Relaxed crystal structures

U2O2TeS (P4mm), relaxed in r2SCAN:
{"group": "P4mm", "cell": {"a": 3.899, "c": 7.678}, "sites": [["U", "1a", 0, 0, 0.172], ["U", "1b", 0.5, 0.5, 0.8337], ["O", "2c", 0.5, 0, -0.0136], ["S", "1b", 0.5, 0.5, 0.2989], ["Te", "1a", 0, 0, 0.6123]]}

Th2O2TeS (P4mm), no spin, relaxed in r2SCAN:
{"group": "P4mm", "cell": {"a": 4.004, "c": 7.745}, "sites": [["Th", "1a", 0, 0, 0.172], ["Th", "1b", 0.5, 0.5, 0.8277], ["O", "2c", 0.5, 0, -0.0111], ["S", "1b", 0.5, 0.5, 0.3019], ["Te", "1a", 0, 0, 0.612]]}

UMoO6 (R3), relaxed in r2SCAN:
{"group": "R3", "cell": {"a": 5.475, "c": 13.788}, "sites": [["U", "3a", 0, 0, 0.003], ["Mo", "3a", 0, 0, 0.5049], ["O", "9b", 0.5657, 0.9849, 0.2409], ["O", "9b", 0.4408, 0.0156, 0.7477]]}

WO3 (P4/nmm), no spin, relaxed in r2SCAN:
{"group": "P4/nmm", "origin": 2, "cell": {"a": 5.301, "c": 3.969}, "sites": [["W", "2c", 0.25, 0.25, 0.0699], ["O", "2c", 0.25, 0.25, 0.5082], ["O", "4d", 0, 0, 0]]}

UO3 (P6/mmm), relaxed in r2SCAN:
{"group": "P6/mmm", "cell": {"a": 8.03, "c": 4.142}, "sites": [["U", "3f", 0.5, 0, 0], ["O", "3g", 0.5, 0, 0.5], ["O", "6l", 0.2126, 0.4252, 0]]}
